Relaxed structures from a DFT study of Ga on P's site at the perfect screw dislocation in InP (F-43m)

They can include metastable forms and reference structures, such as a clean host or a free molecule. Learned potentials proposed many of the starting structures, and made any amorphous part.

The defect in the dipole's cell (GaIn288P287, charge -1, net moment 1 μB), relaxed in r2SCAN:
576
Lattice="22.1075 -20.4519 2.0873 21.4886 20.4519 -2.0897 0 0 16.707" pbc="T T T"
In 31.321 10.648 -1.016
P 14.402 9.712 -0.8
P 28.897 9.848 -0.792
In 14.396 7.159 -0.707
P 26.499 6.424 -0.603
P 21.65 9.804 -0.57
In 16.805 10.591 -0.639
In 24.06 10.676 -0.612
P 16.802 13.146 -0.608
In 26.459 14.111 -0.636
P 19.255 6.373 -0.545
In 21.662 7.246 -0.524
P 24.05 13.235 -0.539
In 19.203 14.024 -0.511
In 19.287 3.821 -0.387
P 19.182 16.577 -0.349
In 21.577 17.462 -0.324
In 42.357 0.416 0.026
P 21.491 20.009 -0.025
In 6.018 0.498 0.107
In 31.349 0.566 0.309
P 26.756 -3.8 0.401
In 14.7 -3.075 0.41
P 5.916 3.036 0.416
In 29.178 -2.923 0.475
In 37.432 3.791 0.476
P 12.348 -4.045 0.738
P 35.037 2.938 0.711
In 8.326 3.846 0.677
P 31.632 -7.227 0.848
In 12.285 -6.563 0.822
P 8.331 6.411 0.78
In 32.557 7.24 0.932
P 10.753 9.77 1.013
P 32.551 9.804 1.038
In 10.749 7.208 1.128
P 9.837 -7.244 1.188
In 34.037 -6.389 1.239
P 33.994 -3.82 1.332
In 30.133 3.973 1.34
P 30.117 6.51 1.263
In 13.18 10.573 1.253
In 27.693 10.705 1.325
P 13.234 2.887 1.376
P 15.621 6.33 1.417
P 27.695 13.269 1.416
P 11.151 -0.613 1.519
In 18.029 7.2 1.527
In 25.288 7.279 1.487
P 18.022 9.757 1.464
P 25.281 9.839 1.464
In 20.429 10.632 1.52
In 15.58 14.007 1.464
P 4.941 -3.782 1.644
In 36.407 -3.013 1.625
In 7.339 -2.875 1.565
P 27.752 3.014 1.631
In 15.633 3.774 1.579
P 22.879 6.405 1.57
P 20.418 13.188 1.574
In 22.822 14.063 1.568
P 20.5 2.965 1.732
In 22.902 3.847 1.723
P 22.79 16.617 1.744
P 36.256 -0.458 1.976
In 13.461 0.38 2.001
In 20.597 0.42 2.05
In 27.728 0.444 1.964
P 18.204 -0.468 2.105
P 25.346 -0.416 2.056
In 38.685 0.39 2.096
In 2.378 0.457 2.083
P 7.236 -0.354 2.172
P 20.804 -17.487 2.41
In 23.202 -16.6 2.414
P 23.105 -3.834 2.384
In 18.286 -3.017 2.38
In 25.51 -2.952 2.436
P 15.886 -3.892 2.524
P 38.66 2.932 2.521
In 4.716 3.878 2.521
P 23.182 -14.045 2.565
In 18.342 -13.242 2.612
In 25.589 -13.175 2.642
In 20.742 -9.817 2.614
P 20.731 -7.26 2.556
In 23.139 -6.387 2.562
P 15.935 -14.099 2.724
P 18.335 -10.684 2.671
P 25.591 -10.615 2.667
P 28.007 -7.178 2.712
In 15.895 -6.446 2.666
P 30.464 -3.752 2.692
In 11.037 -3.017 2.698
In 28 -9.736 2.807
P 9.554 3.122 2.837
In 13.487 -9.851 2.892
P 13.49 -7.296 2.925
In 30.431 -6.324 2.891
In 33.795 3.825 2.871
P 33.781 6.386 2.982
In 9.484 0.587 3.088
In 31.282 0.621 3.204
In 31.329 10.677 3.164
P 35.294 -7.33 3.304
In 8.625 -6.327 3.321
P 11.988 6.34 3.268
P 31.358 3.162 3.416
In 11.991 3.771 3.389
In 28.902 7.309 3.389
P 14.391 9.745 3.385
P 28.905 9.867 3.396
P 8.662 -3.753 3.517
In 32.85 -3.03 3.504
In 14.4 7.187 3.475
In 16.801 10.604 3.536
In 26.457 14.101 3.534
P 19.247 6.354 3.632
P 26.498 6.439 3.573
P 21.648 9.793 3.606
In 24.057 10.667 3.565
P 16.793 13.162 3.565
P 24.05 13.225 3.636
P 37.676 -3.888 3.683
P 16.858 2.914 3.715
In 26.523 3.879 3.698
In 21.655 7.235 3.651
In 19.199 14.033 3.668
In 40.072 -3.015 3.836
In 3.7 -2.948 3.779
P 24.119 3.006 3.826
In 19.267 3.797 3.794
P 19.169 16.588 3.831
In 21.568 17.471 3.859
P 40 -0.465 4.116
P 29.029 -0.351 4.064
In 16.899 0.379 4.13
In 24.183 0.458 4.128
P 14.459 -0.488 4.246
P 3.534 -0.414 4.162
P 21.806 -0.443 4.151
In 35.266 0.385 4.221
In 42.388 0.419 4.167
In 5.906 0.457 4.247
P 21.468 20.018 4.165
P 24.424 -17.449 4.483
In 19.575 -16.647 4.526
P 19.5 -3.872 4.477
In 21.899 -2.988 4.453
In 19.523 -6.425 4.642
P 26.747 -3.781 4.574
In 14.635 -3.033 4.585
P 5.943 3.019 4.594
P 19.557 -14.087 4.684
P 26.803 -14.02 4.736
In 21.963 -13.21 4.661
P 21.959 -10.65 4.704
In 24.37 -9.776 4.743
P 17.118 -7.296 4.739
P 24.364 -7.217 4.67
In 29.151 -2.875 4.65
P 32.96 -0.622 4.705
In 37.425 3.779 4.659
In 14.716 -13.266 4.849
In 17.123 -9.851 4.775
In 26.776 -6.339 4.767
In 29.212 -13.168 4.921
P 14.717 -10.712 4.938
P 29.211 -10.614 4.912
P 12.193 -3.773 4.888
P 35.029 2.895 4.869
In 8.326 3.963 4.898
P 31.639 -7.25 5.026
In 12.23 -6.367 4.992
P 8.317 6.495 4.97
In 31.634 -9.807 5.145
In 32.539 7.236 5.112
P 10.755 9.785 5.191
P 32.544 9.799 5.214
In 10.757 7.225 5.302
P 9.831 -7.206 5.371
In 34.088 -6.566 5.395
P 30.117 6.449 5.45
P 34.147 -4.049 5.48
In 13.177 10.586 5.461
In 27.678 10.71 5.504
P 13.216 2.823 5.587
In 30.114 3.885 5.55
P 15.616 6.304 5.588
P 18.021 9.752 5.633
P 25.274 9.832 5.644
P 27.675 13.264 5.599
In 7.362 -2.921 5.717
P 22.872 6.405 5.748
In 18.023 7.191 5.701
In 25.28 7.272 5.669
In 20.429 10.63 5.694
P 20.422 13.188 5.746
In 15.584 13.988 5.659
In 22.829 14.067 5.742
P 4.949 -3.797 5.815
In 36.497 -3.075 5.804
P 27.712 3.043 5.807
In 15.619 3.741 5.766
P 20.501 2.964 5.906
In 22.903 3.85 5.898
P 22.802 16.624 5.914
In 9.46 0.55 6.04
In 27.795 0.498 6.109
P 18.196 -0.481 6.203
P 36.563 -0.535 6.183
P 25.398 -0.397 6.231
In 20.58 0.417 6.192
P 7.119 -0.414 6.3
In 38.894 0.397 6.274
In 2.37 0.456 6.296
In 13.357 0.342 6.434
In 18.269 -3.025 6.539
P 20.808 -17.487 6.584
In 23.205 -16.605 6.587
P 23.116 -3.828 6.57
In 25.519 -2.935 6.622
P 23.186 -14.049 6.741
P 20.735 -7.259 6.74
In 23.144 -6.383 6.743
P 15.872 -3.907 6.656
P 38.684 2.926 6.691
In 4.714 3.876 6.673
In 18.337 -13.248 6.791
In 25.591 -13.175 6.82
P 25.586 -10.619 6.843
In 20.742 -9.817 6.794
In 15.89 -6.461 6.825
P 30.413 -3.8 6.837
P 15.929 -14.111 6.914
P 18.333 -10.688 6.856
P 27.992 -7.205 6.884
In 13.479 -9.857 7.03
In 28 -9.762 6.98
P 13.476 -7.299 7.022
P 32.945 -0.614 6.966
P 9.543 2.984 6.965
In 33.736 3.778 7.048
In 30.41 -6.357 7.059
In 11.041 -3.127 7.131
P 33.764 6.35 7.148
In 31.318 10.654 7.345
In 32.843 -3.133 7.441
P 11.972 6.333 7.438
P 35.283 -7.314 7.547
In 8.604 -6.347 7.514
In 11.942 3.77 7.54
In 28.889 7.311 7.543
P 11.151 -0.611 7.611
P 31.329 3.008 7.596
In 14.397 7.154 7.646
P 14.405 9.706 7.551
P 28.892 9.862 7.566
P 8.611 -3.789 7.732
In 16.807 10.587 7.714
In 24.059 10.676 7.744
P 16.805 13.142 7.747
In 26.458 14.112 7.721
P 19.256 6.373 7.81
P 26.491 6.431 7.753
In 21.663 7.246 7.833
P 21.65 9.803 7.785
P 24.049 13.235 7.817
In 19.205 14.022 7.844
P 37.676 -3.912 7.91
In 3.715 -2.937 7.949
P 16.891 2.929 7.899
In 26.514 3.872 7.908
In 40.068 -3.026 8.032
P 24.108 3.003 8.006
In 19.288 3.82 7.97
P 19.181 16.574 8.012
In 21.577 17.46 8.033
P 28.894 -0.427 8.249
In 35.148 0.337 8.152
P 3.619 -0.398 8.342
P 21.767 -0.437 8.322
In 17.106 0.402 8.306
In 24.162 0.453 8.282
P 21.49 20.006 8.338
P 14.772 -0.534 8.399
P 40.004 -0.482 8.368
In 42.38 0.417 8.38
In 6.018 0.497 8.461
In 31.228 0.564 8.488
P 19.476 -3.867 8.649
In 21.879 -2.984 8.624
P 24.419 -17.447 8.663
In 19.589 -16.636 8.703
In 21.968 -13.21 8.835
P 24.361 -7.227 8.848
In 19.507 -6.423 8.817
P 26.747 -3.805 8.751
In 14.7 -3.075 8.765
P 5.916 3.035 8.77
In 37.402 3.741 8.817
P 19.562 -14.082 8.86
P 26.806 -14.019 8.915
P 21.96 -10.654 8.881
In 24.369 -9.783 8.921
P 17.098 -7.291 8.917
In 26.772 -6.357 8.945
In 29.163 -2.93 8.851
In 14.692 -13.261 9.027
In 17.104 -9.852 8.953
P 35.002 2.824 9.005
In 8.326 3.845 9.03
In 29.209 -13.148 9.132
P 14.687 -10.694 9.112
P 29.215 -10.595 9.103
P 12.347 -4.043 9.093
P 8.33 6.409 9.133
P 31.635 -7.226 9.202
In 12.284 -6.561 9.178
In 31.644 -9.79 9.327
In 32.554 7.229 9.288
P 10.751 9.765 9.364
P 32.55 9.795 9.392
P 9.836 -7.239 9.545
In 10.748 7.204 9.48
In 34.036 -6.386 9.576
P 30.113 6.504 9.61
In 13.177 10.572 9.596
P 34.006 -3.803 9.663
P 13.233 2.887 9.73
In 30.13 3.968 9.681
In 27.69 10.707 9.688
P 15.62 6.331 9.772
In 25.286 7.28 9.848
P 18.021 9.757 9.82
P 25.279 9.84 9.822
P 27.694 13.27 9.774
In 15.575 13.998 9.818
In 7.338 -2.875 9.92
P 11.15 -0.612 9.873
In 15.632 3.774 9.934
P 22.878 6.404 9.928
In 18.029 7.2 9.882
In 20.427 10.631 9.875
P 20.415 13.188 9.932
In 22.82 14.063 9.924
P 4.94 -3.781 10.001
In 36.437 -3.035 9.98
P 27.748 3.011 9.979
P 20.501 2.964 10.09
In 22.903 3.847 10.085
P 22.787 16.615 10.102
P 36.283 -0.491 10.316
In 27.711 0.441 10.321
P 25.332 -0.421 10.408
In 13.461 0.38 10.355
In 20.6 0.419 10.414
In 38.703 0.381 10.438
In 2.377 0.453 10.441
P 18.206 -0.469 10.463
P 7.235 -0.354 10.527
P 23.098 -3.84 10.735
In 18.285 -3.018 10.736
P 20.807 -17.487 10.766
In 23.205 -16.6 10.77
In 25.502 -2.956 10.79
P 23.181 -14.046 10.92
P 20.725 -7.27 10.909
In 23.132 -6.393 10.915
P 15.885 -3.895 10.878
P 38.644 2.921 10.871
In 4.714 3.873 10.875
In 18.324 -13.265 10.965
In 25.588 -13.177 10.997
P 18.324 -10.703 11.024
P 25.589 -10.618 11.021
In 20.733 -9.828 10.967
In 15.894 -6.45 11.02
P 30.466 -3.767 11.034
P 15.914 -14.141 11.074
P 28.004 -7.186 11.066
In 11.036 -3.016 11.052
In 13.485 -9.857 11.246
In 27.998 -9.742 11.162
In 30.427 -6.333 11.247
P 9.553 3.122 11.191
In 33.787 3.766 11.213
P 13.489 -7.301 11.279
P 33.783 6.342 11.319
In 9.483 0.587 11.442
In 31.291 0.591 11.373
In 31.329 10.672 11.517
P 35.288 -7.332 11.641
P 11.986 6.341 11.622
In 8.624 -6.326 11.677
P 31.35 3.119 11.735
In 11.989 3.772 11.743
In 28.909 7.293 11.747
P 14.384 9.752 11.735
In 32.855 -3.016 11.834
In 14.397 7.192 11.827
P 28.907 9.855 11.751
P 8.662 -3.752 11.873
P 26.501 6.433 11.928
In 16.796 10.606 11.892
In 24.055 10.667 11.922
P 16.785 13.163 11.924
In 26.456 14.101 11.891
P 19.246 6.355 11.987
In 21.653 7.235 12.008
P 21.646 9.793 11.961
P 24.048 13.225 11.991
In 19.19 14.034 12.023
P 37.664 -3.902 12.054
In 3.697 -2.95 12.135
P 16.858 2.915 12.07
In 19.267 3.798 12.15
In 26.536 3.873 12.057
In 40.058 -3.019 12.194
P 24.129 3.001 12.184
P 19.158 16.589 12.19
In 21.558 17.47 12.214
P 29.058 -0.366 12.38
P 39.978 -0.472 12.48
P 3.532 -0.416 12.52
P 21.82 -0.442 12.512
In 16.899 0.379 12.487
In 42.368 0.412 12.526
In 24.205 0.454 12.498
P 21.456 20.016 12.522
P 14.459 -0.489 12.601
In 35.251 0.366 12.558
In 5.903 0.455 12.603
P 24.422 -17.453 12.839
P 19.501 -3.875 12.832
In 21.901 -2.989 12.808
P 32.943 -0.624 12.84
In 19.562 -16.654 12.876
P 26.743 -3.789 12.92
In 14.635 -3.034 12.94
P 5.942 3.017 12.949
P 19.549 -14.094 13.037
In 21.956 -13.215 13.014
P 24.357 -7.223 13.021
In 19.521 -6.429 12.996
In 29.154 -2.895 12.998
In 37.414 3.771 13.02
P 26.8 -14.025 13.09
P 21.953 -10.656 13.057
In 17.119 -9.86 13.128
In 24.363 -9.782 13.095
P 17.117 -7.303 13.092
In 26.769 -6.346 13.119
In 14.709 -13.285 13.201
P 12.193 -3.775 13.242
P 35.023 2.882 13.228
In 29.209 -13.176 13.274
P 14.714 -10.728 13.289
P 29.206 -10.624 13.266
In 12.23 -6.369 13.345
In 8.325 3.962 13.252
P 8.316 6.493 13.324
P 31.634 -7.267 13.377
In 31.629 -9.817 13.497
In 32.547 7.217 13.454
P 10.752 9.784 13.547
P 32.546 9.785 13.56
P 9.831 -7.211 13.724
In 34.083 -6.568 13.737
In 10.755 7.226 13.656
P 34.11 -4.07 13.828
P 30.132 6.413 13.797
In 13.173 10.592 13.816
P 13.215 2.824 13.941
In 30.146 3.839 13.909
P 15.612 6.308 13.941
In 27.681 10.703 13.857
In 25.284 7.268 14.023
P 18.018 9.753 13.988
P 25.275 9.829 13.997
In 20.426 10.631 14.047
P 27.676 13.259 13.952
In 15.57 13.998 14.016
In 7.362 -2.921 14.071
In 15.617 3.745 14.119
P 22.875 6.403 14.102
In 18.02 7.193 14.055
P 20.42 13.19 14.098
In 22.826 14.068 14.095
P 4.949 -3.798 14.17
In 36.447 -3.076 14.16
P 27.733 3.028 14.161
P 20.505 2.964 14.26
In 22.908 3.848 14.252
P 22.801 16.624 14.266
In 9.459 0.55 14.394
In 20.586 0.416 14.547
In 27.876 0.484 14.467
P 18.201 -0.481 14.556
P 36.481 -0.546 14.579
P 25.454 -0.395 14.591
In 38.822 0.371 14.637
P 7.119 -0.415 14.654
In 2.36 0.454 14.651
In 13.355 0.343 14.786
P 20.795 -17.493 14.936
In 23.193 -16.613 14.939
P 23.123 -3.826 14.924
In 18.271 -3.025 14.892
P 15.874 -3.908 15.009
In 25.531 -2.936 14.975
In 4.71 3.874 15.026
P 23.176 -14.057 15.092
In 18.333 -13.25 15.146
In 20.74 -9.818 15.149
P 20.736 -7.259 15.094
In 23.145 -6.382 15.096
P 38.67 2.916 15.051
In 25.582 -13.186 15.173
P 18.332 -10.69 15.21
P 25.572 -10.633 15.196
P 27.969 -7.233 15.234
In 15.89 -6.463 15.178
P 30.38 -3.856 15.174
Ga 32.933 -0.612 15.227
P 15.926 -14.116 15.268
In 27.985 -9.783 15.333
P 9.543 2.984 15.32
In 13.479 -9.862 15.38
P 13.476 -7.303 15.374
In 30.386 -6.389 15.405
In 33.75 3.789 15.429
In 11.041 -3.128 15.484
P 33.771 6.364 15.501
In 32.798 -3.106 15.807
P 11.972 6.335 15.793
P 35.272 -7.311 15.902
In 8.604 -6.349 15.866
In 11.941 3.772 15.894
In 28.902 7.293 15.887
P 11.15 -0.612 15.964
P 31.351 3 15.985
P 8.612 -3.791 16.085
P 16.89 2.93 16.249
P 37.653 -3.904 16.265
In 3.714 -2.936 16.301
In 26.527 3.864 16.256
In 40.046 -3.024 16.388
P 24.118 3 16.357
P 28.984 -0.405 16.636
In 24.185 0.45 16.628
In 35.001 0.444 16.595
P 39.977 -0.479 16.726
P 3.618 -0.397 16.693
P 21.784 -0.434 16.673
In 17.104 0.402 16.656
P 14.771 -0.535 16.75
P 24.414 -17.449 17.015
P 19.482 -3.863 17.003
In 21.886 -2.981 16.977
In 19.573 -16.644 17.056
P 19.561 -14.087 17.214
In 21.964 -13.213 17.188
P 21.96 -10.655 17.235
P 24.362 -7.226 17.202
In 19.511 -6.419 17.171
P 26.804 -14.022 17.268
In 17.108 -9.846 17.306
In 24.368 -9.782 17.274
P 17.101 -7.286 17.271
In 26.775 -6.354 17.294
In 14.698 -13.251 17.38
In 29.207 -13.15 17.486
P 14.69 -10.685 17.465
P 29.213 -10.599 17.456
In 31.641 -9.788 17.683
